Relaxed structures from a DFT study of interstitial H in amorphous In-Ga-Zn oxide (In:Ga:Zn = 3:1:1)

They can include metastable forms and reference structures, such as a clean host or a free molecule. Learned potentials proposed many of the starting structures, and made any amorphous part.

A periodic cell (Ga14HIn42O98Zn14, charge -1), relaxed in r2SCAN:
169
Lattice="12.9138 0 0 0 12.9138 0 0 0 12.9138" pbc="T T T"
In 4.983 7.352 0.059
In 4.816 10.675 0.085
O 3.863 12.572 0.13
Ga 9.369 1.473 0.444
O 11.255 1.782 0.356
O 4.107 2.452 0.43
Ga 5.309 0.847 0.462
O 1.098 5.886 0.619
O 8.699 9.743 0.55
In 2.035 2.395 0.733
O 11.58 8.315 0.655
O 0.909 10.634 0.917
O 11.248 4.931 1.045
Zn 2.315 9.233 0.99
In 0.139 12.585 0.979
O 8.537 6.114 1.1
O 5.953 5.266 1.172
Ga 2.78 5.872 1.311
O 6.219 11.987 1.38
O 6.156 8.477 1.509
O 6.44 1.79 1.569
In 12.418 6.604 1.747
O 3.62 7.416 1.724
Ga 12.465 9.617 1.699
O 11.328 11.294 1.684
Ga 11.857 2.615 1.929
O 1.826 0.523 1.996
O 3.764 10.307 1.952
O 0.697 3.146 2.106
In 5.208 3.499 2.083
O 1.012 8.292 2.142
O 9.058 1.147 2.21
O 3.173 4.339 2.221
In 7.423 10.132 2.179
Ga 7.351 0.34 2.471
In 3.505 12.302 2.479
In 7.074 6.63 2.588
O 12.107 0.794 2.714
In 9.799 4.963 2.672
H 4.403 1.008 2.769
In 4.603 8.701 3.118
O 8.364 11.713 3.082
In 10.316 12.534 3.197
O 10.866 3.281 3.293
O 8.293 8.456 3.317
O 11.008 6.557 3.514
O 11.941 9.24 3.452
O 7.981 5.056 3.612
O 0.825 6.047 3.642
In 0.902 0.738 3.929
In 1.887 4.091 3.874
Ga 1.418 7.835 3.881
O 6.018 10.063 3.97
O 5.374 3.427 4.087
O 5.811 7.215 4.101
O 1.022 11.538 4.108
O 6.678 0.663 4.249
In 10.184 8.479 4.154
O 3.153 7.956 4.443
Zn 4.527 1.713 4.534
O 2.453 2.074 4.502
O 3.813 12.207 4.57
O 10.738 11.003 4.737
Ga 12.565 10.431 4.853
O 10.014 0.818 4.977
Zn 6.877 4.294 5.006
In 12.184 5.645 5.144
In 5.896 11.826 5.079
Zn 8.212 1.42 5.175
In 11.25 2.539 5.33
O 0.244 3.747 5.255
O 0.671 8.752 5.307
In 7.265 8.841 5.279
O 10.48 4.563 5.638
O 2.985 4.84 5.627
In 4.365 6.628 5.57
In 2.276 11.407 5.845
O 12.884 1.163 5.857
O 9.183 8.231 5.966
O 8.087 3.149 6.125
O 7.666 10.924 6.125
Zn 1.43 2.437 6.23
In 9.702 11.809 6.324
O 5.08 1.861 6.446
O 5.759 5.257 6.38
O 5.799 8.116 6.62
O 0.09 11.061 6.583
O 0.339 6.464 6.736
O 2.829 9.727 6.817
Ga 1.613 8.286 6.883
O 5.008 11.724 6.994
In 4.338 3.831 7.082
O 8.28 0.486 7.163
Ga 9.512 4.313 7.177
Zn 1.841 5.276 7.238
O 3.046 7.082 7.267
O 2.127 12.741 7.423
In 6.95 2.158 7.624
O 2.697 2.492 7.597
O 10.679 2.74 7.629
Zn 6.782 6.623 7.606
In 4.682 9.633 7.631
O 10.84 12.901 7.737
In 0.043 0.048 7.777
O 10.335 10.34 7.83
In 3.958 0.634 7.87
Zn 9.424 8.683 7.896
O 8.213 5.332 7.955
Zn 12.297 9.917 8.037
In 7.009 11.836 8.065
O 0.652 8.539 8.441
Ga 9.732 1.285 8.496
O 10.82 5.141 8.544
O 5.683 3.388 8.737
O 3.251 4.833 8.698
O 5.882 0.601 8.823
O 0.552 4.511 8.789
In 12.522 6.589 8.756
O 6.293 10.096 8.8
O 8.007 7.865 8.949
Ga 11.851 3.558 8.985
Ga 3.72 6.675 9.034
O 10.882 7.849 9.146
O 8.387 2.368 9.179
O 0.122 1.867 9.29
O 5.577 6.5 9.281
O 4.137 8.654 9.444
O 12.568 11.471 9.352
In 2.025 3.023 9.513
In 9.318 6.324 9.583
In 10.425 11.586 9.622
Zn 6.499 4.848 9.742
O 8.364 11.89 9.657
O 3.446 1.404 10.081
In 6.326 8.543 10.121
O 10.416 0.784 10.219
O 2.263 7.003 10.158
In 5.507 1.992 10.358
In 2.421 9.101 10.537
Zn 9.195 3.134 10.725
O 8.204 4.916 10.737
O 11.214 3.479 10.804
O 2.189 11.28 10.83
O 12.476 6.251 10.973
Ga 0.363 11.09 11.034
O 10.414 10.04 11.096
In 12.094 1.427 11.261
In 11.549 8.237 11.298
O 0.45 9.263 11.27
Zn 2.721 0.13 11.418
O 5.83 3.803 11.435
In 1.502 5.698 11.502
In 7.434 11.981 11.46
O 2.121 3.682 11.556
O 9.952 6.843 11.612
O 6.285 10.28 11.642
O 6.179 0.675 11.766
O 6.739 7.336 11.833
Zn 4.052 4.017 12.022
Zn 11.144 5.124 12.022
O 12.103 12.159 12.012
O 1.089 1.068 12.299
O 3.608 9.003 12.371
O 3.595 5.822 12.488
O 8.692 2.982 12.613
In 7.438 4.679 12.683
O 8.986 12.691 12.656
In 8.587 7.833 12.802
In 10.253 11.048 12.867

A periodic cell (Ga14HIn42O98Zn14, charge -1), relaxed in HSE06:
169
Lattice="12.9138 0 0 0 12.9138 0 0 0 12.9138" pbc="T T T"
In 4.963 7.402 0.051
In 4.837 10.7 0.102
O 3.867 12.574 0.116
Ga 9.376 1.45 0.433
O 11.255 1.779 0.351
Ga 5.291 0.851 0.468
O 4.079 2.461 0.459
O 1.124 5.909 0.612
O 8.711 9.693 0.551
In 2.025 2.342 0.734
O 11.603 8.311 0.655
O 11.244 4.986 1.03
Zn 2.318 9.237 1.042
O 0.898 10.615 0.964
In 0.131 12.552 0.974
O 8.512 6.1 1.084
O 5.976 5.205 1.196
Ga 2.797 5.884 1.321
O 6.251 11.957 1.357
O 6.16 8.462 1.518
O 6.425 1.774 1.574
In 12.438 6.606 1.734
O 3.594 7.462 1.709
Ga 12.442 9.608 1.728
O 11.312 11.291 1.671
Ga 11.875 2.576 1.932
O 1.806 0.488 1.995
O 3.786 10.317 1.97
O 0.709 3.134 2.077
In 5.196 3.48 2.102
O 9.048 1.116 2.19
O 0.98 8.29 2.184
In 7.442 10.105 2.174
O 3.198 4.387 2.271
Ga 7.345 0.312 2.462
In 3.483 12.289 2.5
In 9.812 4.957 2.644
In 7.069 6.603 2.587
O 12.111 0.777 2.709
H 4.429 0.942 2.677
In 4.618 8.689 3.122
O 8.373 11.689 3.064
In 10.308 12.538 3.202
O 10.878 3.283 3.265
O 8.284 8.434 3.332
O 11.026 6.525 3.515
O 11.877 9.267 3.483
O 8.016 5.066 3.615
O 0.832 6.032 3.646
In 0.893 0.724 3.93
In 1.901 4.088 3.878
Ga 1.424 7.813 3.901
O 6.026 10.051 3.979
O 5.395 3.376 4.088
O 5.783 7.173 4.069
In 10.174 8.386 4.143
O 1.041 11.542 4.138
O 6.68 0.629 4.244
O 3.161 7.947 4.438
O 2.45 2.058 4.478
Zn 4.517 1.7 4.579
O 3.82 12.234 4.585
O 10.797 11.123 4.76
Ga 12.567 10.444 4.867
O 9.994 0.861 4.96
Zn 6.882 4.293 5
In 12.197 5.604 5.131
In 5.895 11.813 5.08
Zn 8.189 1.425 5.185
O 0.251 3.719 5.218
In 11.248 2.532 5.317
O 0.675 8.749 5.305
In 7.286 8.87 5.287
O 2.991 4.834 5.631
In 4.365 6.623 5.563
O 10.502 4.535 5.652
O 12.882 1.159 5.85
In 2.289 11.424 5.859
O 9.191 8.252 5.957
O 8.07 3.149 6.144
O 7.674 10.94 6.122
Zn 1.442 2.418 6.217
In 9.699 11.821 6.329
O 5.747 5.257 6.376
O 5.076 1.877 6.482
O 5.812 8.124 6.59
O 0.116 11.05 6.597
O 0.31 6.431 6.722
O 2.846 9.742 6.807
Ga 1.621 8.314 6.88
O 5.016 11.73 6.992
In 4.338 3.847 7.108
O 8.272 0.49 7.171
Ga 9.521 4.307 7.186
Zn 1.842 5.295 7.232
O 3.043 7.101 7.258
O 2.127 12.773 7.411
In 6.953 2.167 7.649
O 2.693 2.514 7.602
O 10.685 2.744 7.645
Zn 6.777 6.619 7.605
In 4.696 9.632 7.613
O 10.839 12.91 7.724
In 0.035 0.037 7.763
O 10.324 10.353 7.834
In 3.956 0.65 7.878
O 8.232 5.348 7.946
Zn 9.426 8.684 7.902
Zn 12.291 9.916 8.042
In 7.005 11.849 8.066
O 0.624 8.507 8.41
Ga 9.742 1.291 8.497
O 10.808 5.135 8.568
O 3.244 4.86 8.689
In 12.489 6.579 8.728
O 5.874 0.607 8.829
O 5.685 3.394 8.753
O 0.541 4.514 8.79
O 6.314 10.089 8.759
Ga 11.85 3.557 8.999
Ga 3.717 6.7 9.027
O 8.005 7.868 8.961
O 10.871 7.839 9.143
O 8.399 2.369 9.179
O 0.121 1.873 9.305
O 5.569 6.518 9.27
O 12.55 11.481 9.34
O 4.14 8.69 9.431
In 2.01 3.036 9.507
In 9.302 6.325 9.585
In 10.41 11.588 9.618
O 8.353 11.89 9.66
Zn 6.462 4.865 9.781
O 3.44 1.413 10.071
In 6.327 8.573 10.106
O 10.431 0.77 10.207
O 2.323 7.035 10.212
In 5.484 1.994 10.357
In 2.452 9.125 10.572
Zn 9.188 3.154 10.723
O 11.208 3.475 10.81
O 8.181 4.934 10.764
O 2.171 11.282 10.809
O 12.493 6.266 10.958
Ga 0.347 11.085 11.008
O 10.451 10.056 11.095
O 0.455 9.265 11.239
In 12.091 1.417 11.259
In 11.558 8.24 11.292
Zn 2.718 0.121 11.402
O 5.811 3.787 11.444
O 2.127 3.713 11.525
In 1.511 5.718 11.5
In 7.419 12.016 11.45
O 9.953 6.863 11.597
O 6.27 10.325 11.623
O 6.167 0.699 11.771
O 6.702 7.395 11.823
Zn 11.158 5.142 12.005
O 12.119 12.156 12.014
Zn 4.041 4.025 12.051
O 1.087 1.066 12.291
O 3.62 9.048 12.389
O 3.626 5.835 12.518
O 8.685 2.954 12.608
O 8.994 12.674 12.631
In 7.426 4.621 12.704
In 8.56 7.799 12.781
In 10.235 11.025 12.869
